Relaxed surfaces of MnAs (Fm-3m)

Miller indices refer to the conventional cell with roughly a = 5.2 Å. A slab's termination, or an adsorbate's site, needn't be the most stable one. Unless it was free, the lattice is the bulk crystal's, which may come from another functional.

A (100) slab (4 As and 4 Mn atoms, net moment 15.4 μB), relaxed in RPBE:
8
Lattice="3.7086 0 0 0 3.7086 0 0 0 22.1471" pbc="T T F"
As 1.854 1.854 7.015
Mn 0 0 7.334
Mn 1.854 1.854 9.598
As 0 0 9.916
As 1.854 1.854 12.231
Mn 0 0 12.55
Mn 1.854 1.854 14.814
As 0 0 15.132

A (100) slab with O added as an adsorbate (16 As, 16 Mn and 1 O atoms, net moment 61.4 μB), relaxed in RPBE with the first 16 atoms held:
33
Lattice="7.4172 0 0 0 7.4172 0 0 0 22.1471" pbc="T T F"
As 1.854 1.854 5.765
As 5.563 1.854 5.765
As 1.854 5.563 5.765
As 5.563 5.563 5.765
Mn 0 0 6.084
Mn 3.709 0 6.084
Mn 0 3.709 6.084
Mn 3.709 3.709 6.084
Mn 1.854 1.854 8.348
Mn 5.563 1.854 8.348
Mn 1.854 5.563 8.348
Mn 5.563 5.563 8.348
As 0 0 8.666
As 3.709 0 8.666
As 0 3.709 8.666
As 3.709 3.709 8.666
As 1.876 1.84 10.942
As 5.577 5.541 10.942
As 1.828 5.59 11.033
As 5.529 1.888 11.083
Mn 7.348 0.069 11.223
Mn 0.027 3.683 11.287
Mn 3.696 3.722 11.322
Mn 3.735 7.39 11.287
Mn 1.968 1.819 13.479
Mn 5.598 5.45 13.479
Mn 2.051 5.366 13.646
As 0.088 3.683 13.84
As 0.213 7.204 13.75
As 3.734 7.329 13.84
Mn 5.625 1.792 13.853
As 3.817 3.601 13.961
O 6.702 0.715 15.005

A (100) slab with O added as an adsorbate (16 As, 16 Mn and 1 O atoms, net moment 60.1 μB), relaxed in RPBE with the first 16 atoms held:
33
Lattice="7.4172 0 0 0 7.4172 0 0 0 22.1471" pbc="T T F"
As 1.854 1.854 5.765
As 5.563 1.854 5.765
As 1.854 5.563 5.765
As 5.563 5.563 5.765
Mn 0 0 6.084
Mn 3.709 0 6.084
Mn 0 3.709 6.084
Mn 3.709 3.709 6.084
Mn 1.854 1.854 8.348
Mn 5.563 1.854 8.348
Mn 1.854 5.563 8.348
Mn 5.563 5.563 8.348
As 0 0 8.666
As 3.709 0 8.666
As 0 3.709 8.666
As 3.709 3.709 8.666
As 1.854 1.854 10.969
As 5.563 1.854 10.991
As 1.854 5.563 10.991
As 5.563 5.563 11.07
Mn 0.02 0.02 11.269
Mn 3.689 0.02 11.269
Mn 0.02 3.689 11.269
Mn 3.689 3.689 11.269
Mn 5.563 1.854 13.585
Mn 1.854 5.563 13.585
Mn 5.563 5.563 13.693
As 0.038 0.038 13.823
As 3.67 0.038 13.823
As 0.038 3.67 13.823
As 3.67 3.67 13.823
Mn 1.854 1.854 14.411
O 1.854 1.854 16.02

A (100) slab (16 As and 16 Mn atoms, net moment 61.7 μB), relaxed in RPBE with the first 16 atoms held:
32
Lattice="7.4172 0 0 0 7.4172 0 0 0 22.1471" pbc="T T F"
As 1.854 1.854 5.765
As 5.563 1.854 5.765
As 1.854 5.563 5.765
As 5.563 5.563 5.765
Mn 0 0 6.084
Mn 3.709 0 6.084
Mn 0 3.709 6.084
Mn 3.709 3.709 6.084
Mn 1.854 1.854 8.348
Mn 5.563 1.854 8.348
Mn 1.854 5.563 8.348
Mn 5.563 5.563 8.348
As 0 0 8.666
As 3.709 0 8.666
As 0 3.709 8.666
As 3.709 3.709 8.666
As 1.862 1.844 10.974
As 5.571 1.846 10.978
As 1.86 5.557 10.978
As 5.573 5.555 10.974
Mn 0.009 3.699 11.306
Mn 3.715 3.702 11.307
Mn 0.007 7.41 11.298
Mn 3.718 7.408 11.306
Mn 1.865 1.842 13.548
Mn 5.575 5.552 13.548
Mn 5.576 1.842 13.559
Mn 1.87 5.547 13.561
As 0.013 3.701 13.893
As 3.724 3.693 13.893
As 0.012 7.406 13.883
As 3.716 7.405 13.893
